Relaxed surfaces of ZrN (Fm-3m)

Miller indices refer to the conventional cell with roughly a = 4.6 Å. A slab's termination, or an adsorbate's site, needn't be the most stable one. Unless it was free, the lattice is the bulk crystal's, which may come from another functional.

A (310) slab (30 N and 30 Zr atoms), relaxed in r2SCAN+rVV10:
60
Lattice="4.5773 0 0 0 14.4745 0 0 0 25.8559" pbc="T T F"
N 2.289 0.202 7.538
Zr 0 0.192 7.657
N 0 2.193 8.242
N 0 9.543 8.207
Zr 2.289 9.544 8.323
Zr 2.289 2.205 8.422
N 2.289 4.378 8.902
N 2.289 11.526 8.924
Zr 0 11.535 9.033
Zr 0 4.296 9.101
Zr 2.289 13.673 9.564
N 0 13.79 9.629
N 0 6.437 9.696
Zr 2.289 6.398 9.727
Zr 0 8.579 10.226
N 2.289 8.673 10.327
N 2.289 1.403 10.425
Zr 0 1.441 10.462
N 0 10.847 11.095
Zr 2.289 10.853 11.122
N 0 3.622 11.168
Zr 2.289 3.613 11.174
N 2.289 5.816 11.796
Zr 0 13.061 11.792
Zr 0 5.785 11.915
N 2.289 13.027 11.862
N 0 7.983 12.472
Zr 2.289 7.993 12.492
N 0 0.711 12.594
Zr 2.289 0.733 12.589
Zr 0 10.123 13.267
N 2.289 10.145 13.262
Zr 0 2.863 13.364
N 2.289 2.873 13.384
Zr 2.289 5.071 13.941
N 0 12.303 13.994
N 0 5.04 14.06
Zr 2.289 12.27 14.064
Zr 0 0.003 14.734
Zr 0 7.243 14.682
N 2.289 7.234 14.688
N 2.289 0.009 14.761
Zr 2.289 9.415 15.393
N 0 9.453 15.431
N 0 2.183 15.529
Zr 2.289 2.277 15.63
Zr 0 4.458 16.129
N 2.289 4.419 16.16
N 2.289 11.54 16.227
Zr 0 11.657 16.292
Zr 2.289 6.56 16.755
Zr 2.289 13.795 16.823
N 0 13.805 16.932
N 0 6.477 16.954
Zr 0 8.651 17.434
Zr 0 1.312 17.533
N 2.289 1.313 17.649
N 2.289 8.663 17.614
Zr 2.289 10.664 18.198
N 0 10.654 18.318

A (511) slab (30 N and 30 Zr atoms), relaxed in r2SCAN+rVV10:
60
Lattice="6.4732 0 0 -1.6183 8.4089 0 0 0 28.2134" pbc="T T F"
N 3.234 0.946 7.659
Zr 1.673 2.238 8.061
Zr 4.802 2.239 8.064
N -0.001 3.803 8.366
N 3.235 3.781 8.392
Zr 1.6 5.267 8.967
Zr 4.871 5.272 8.961
N -0.006 6.818 9.249
N 3.241 6.815 9.271
Zr 1.619 8.338 9.512
Zr 4.856 8.312 9.714
N 1.632 1.548 10.085
N 4.842 1.54 10.083
Zr -0.006 3.101 10.623
Zr 3.243 3.1 10.633
N 1.621 4.678 11.017
N 4.852 4.693 11.011
Zr 0.006 6.24 11.52
Zr 3.229 6.243 11.515
N 1.619 7.802 11.849
N 4.855 7.797 11.894
Zr 1.621 0.937 12.303
Zr 4.851 0.939 12.296
N 0.005 2.473 12.828
N 3.233 2.477 12.84
Zr 1.613 4.063 13.195
Zr 4.861 4.054 13.202
N 0.001 5.592 13.722
N 3.235 5.591 13.714
Zr 1.618 7.163 14.107
Zr 4.855 7.163 14.107
N 1.62 0.326 14.499
N 4.854 0.326 14.491
Zr -0.006 1.863 15.011
Zr 3.242 1.854 15.019
N 1.622 3.441 15.373
N 4.85 3.444 15.385
Zr 0.004 4.979 15.917
Zr 3.233 4.981 15.91
N 4.855 6.53 16.32
N 1.618 6.525 16.364
Zr 0.007 8.083 16.699
Zr 3.23 8.086 16.694
N 0.003 1.224 17.202
N 3.234 1.239 17.197
Zr 1.612 2.818 17.581
Zr 4.86 2.816 17.59
N 0.013 4.377 18.13
N 3.223 4.37 18.129
Zr 4.854 6.014 18.5
Zr 1.618 5.988 18.702
N -0.005 7.511 18.942
N 3.243 7.508 18.964
Zr 3.255 0.65 19.246
Zr -0.016 0.646 19.252
N 1.619 2.136 19.821
N 4.855 2.115 19.847
Zr 0.053 3.679 20.15
Zr 3.182 3.679 20.152
N 1.621 4.971 20.555

A (310) slab (15 N and 15 Zr atoms), relaxed in r2SCAN+rVV10:
30
Lattice="4.5773 0 0 0 7.2373 0 0 0 25.1322" pbc="T T F"
N 2.289 0.174 7.52
Zr 0 0.185 7.631
N 0 2.191 8.186
Zr 2.289 2.181 8.382
Zr 0 4.252 9.04
N 2.289 4.317 8.956
Zr 2.289 6.408 9.54
N 0 6.5 9.619
Zr 0 1.433 10.4
N 2.289 1.433 10.406
N 0 3.622 11.139
Zr 2.289 3.633 11.184
Zr 0 5.824 11.795
N 2.289 5.816 11.783
N 0 0.724 12.566
Zr 2.289 0.724 12.566
Zr 0 2.86 13.337
N 2.289 2.868 13.349
Zr 2.289 5.052 13.949
N 0 5.063 13.993
Zr 0 0.014 14.733
N 2.289 0.015 14.726
N 0 2.185 15.513
Zr 2.289 2.277 15.592
Zr 0 4.433 16.092
N 2.289 4.368 16.176
Zr 2.289 6.503 16.75
N 0 6.494 16.946
Zr 0 1.263 17.501
N 2.289 1.274 17.613

A (511) slab (30 N and 30 Zr atoms), relaxed in r2SCAN+rVV10:
60
Lattice="6.4732 0 0 -1.6183 8.4089 0 0 0 28.2134" pbc="T T F"
Zr 0.001 0.339 7.628
N 1.496 1.674 8.004
N 4.979 1.678 8.003
Zr 3.241 3.037 8.496
Zr 0.002 3.232 8.578
N 4.825 4.64 8.843
N 1.646 4.684 8.779
Zr 0.022 6.207 9.318
Zr 3.223 6.152 9.29
N 4.849 7.814 9.585
N 1.627 7.74 9.741
Zr 1.663 0.87 10.124
Zr 4.81 0.871 10.12
N -0.005 2.493 10.574
N 3.241 2.487 10.552
Zr 1.621 4.055 11.067
Zr 4.855 4.056 11.087
N -0.008 5.635 11.428
N 3.248 5.638 11.412
Zr 4.857 7.21 11.821
Zr 1.618 7.146 11.959
N 1.62 0.303 12.372
N 4.854 0.302 12.37
Zr 3.231 1.87 12.735
Zr 0.005 1.889 12.77
N 1.62 3.409 13.288
N 4.853 3.408 13.275
Zr -0.005 4.992 13.644
Zr 3.241 4.984 13.635
N 1.618 6.54 14.107
N 4.855 6.54 14.107
Zr -0.004 8.096 14.578
Zr 3.241 8.089 14.57
N 0.002 1.264 14.938
N 3.235 1.262 14.925
Zr 4.85 2.782 15.443
Zr 1.624 2.802 15.478
N 0.001 4.37 15.843
N 3.234 4.368 15.842
Zr 1.618 5.935 16.255
Zr 4.853 5.87 16.392
N -0.012 7.443 16.802
N 3.244 7.445 16.785
Zr 0 0.616 17.126
Zr 3.234 0.616 17.147
N 4.86 2.179 17.64
N 1.614 2.185 17.661
Zr 0.045 3.801 18.093
Zr 3.192 3.802 18.09
N 1.61 5.34 18.473
N 4.861 5.266 18.628
Zr 0.014 6.929 18.924
Zr 3.215 6.874 18.895
N 0.03 0.032 19.371
N 1.59 8.396 19.435
Zr 4.853 1.44 19.636
Zr 1.614 1.635 19.718
N -0.124 2.993 20.211
N 3.359 2.997 20.209
Zr 4.853 4.333 20.585

A (110) slab (20 N and 20 Zr atoms), relaxed in r2SCAN+rVV10:
40
Lattice="4.5773 0 0 0 6.4732 0 0 0 31.183" pbc="T T F"
N 2.289 0 7.599
Zr 0 0 7.726
N 0 1.549 9.1
N 0 4.925 9.1
Zr 2.289 1.565 9.151
Zr 2.289 4.908 9.151
Zr 0 3.237 10.592
N 2.289 0 10.723
Zr 0 0 10.836
N 2.289 3.237 10.763
Zr 2.289 1.625 12.355
N 0 1.659 12.351
N 0 4.814 12.351
Zr 2.289 4.848 12.355
Zr 0 0 14.004
N 2.289 0 13.965
Zr 0 3.237 13.965
N 2.289 3.237 13.965
N 0 1.639 15.592
Zr 2.289 1.61 15.592
N 0 4.834 15.592
Zr 2.289 4.863 15.592
Zr 0 0 17.179
N 2.289 0 17.218
Zr 0 3.237 17.218
N 2.289 3.237 17.218
Zr 2.289 1.625 18.828
N 0 1.659 18.832
N 0 4.814 18.832
Zr 2.289 4.848 18.828
Zr 0 0 20.347
N 2.289 3.237 20.42
N 2.289 0 20.46
Zr 0 3.237 20.591
Zr 2.289 1.565 22.032
Zr 2.289 4.908 22.032
N 0 1.549 22.083
N 0 4.925 22.083
Zr 0 0 23.457
N 2.289 0 23.584

A (210) slab (15 N and 15 Zr atoms), relaxed in r2SCAN+rVV10:
30
Lattice="4.5773 0 0 -2.2886 5.1175 0 0 0 29.3291" pbc="T T F"
N 2.289 0.1 7.545
Zr 0 0.086 7.654
N 0 1.962 8.533
Zr 2.289 1.97 8.612
Zr 0 3.989 9.432
N 2.289 4.115 9.518
Zr 0 0.992 10.616
N 2.289 1.005 10.559
N 0 3.071 11.572
Zr 2.289 3.113 11.565
Zr 0 5.114 12.636
N 2.289 5.11 12.649
Zr 0 2.039 13.635
N 2.289 2.067 13.624
N 0 4.094 14.665
Zr 2.289 4.094 14.665
N 0 1.003 15.705
Zr 2.289 1.031 15.694
Zr 0 3.074 16.693
N 2.289 3.078 16.68
N 2.289 0 17.757
Zr 2.289 5.075 17.764
Zr 2.289 2.079 18.713
N 0 2.066 18.77
N 2.289 4.073 19.811
Zr 0 4.199 19.897
Zr 0 1.101 20.717
N 2.289 1.109 20.796
Zr 2.289 2.984 21.675
N 0 2.97 21.784

A (511) slab (15 N and 15 Zr atoms), relaxed in r2SCAN+rVV10 with the first 12 atoms held:
30
Lattice="3.2366 0 0 -1.6183 8.4089 0 0 0 27.7729" pbc="T T F"
Zr 0 6.229 11.464
N 1.618 7.786 11.904
Zr 1.618 0.934 12.345
N 0 2.492 12.785
Zr 1.618 4.049 13.226
N 0 5.606 13.666
Zr 1.618 7.163 14.107
N 1.618 0.311 14.547
Zr 0 1.869 14.988
N 1.618 3.426 15.428
Zr 0 4.983 15.868
N 1.618 6.54 16.309
N 0 0.926 7.716
Zr 1.618 2.167 8.019
N 0 3.82 8.383
Zr 1.618 5.275 8.936
N 0 6.81 9.253
Zr 1.619 8.355 9.547
N 1.618 1.557 10.088
Zr 0 3.124 10.634
N 1.618 4.688 10.994
Zr 0 8.089 16.7
N 0 1.24 17.167
Zr 1.618 2.831 17.607
N 0.001 4.391 18.073
Zr 1.619 6.015 18.53
N 0 7.499 18.958
Zr 0.001 0.656 19.248
N 1.618 2.14 19.872
Zr 0 3.601 20.086
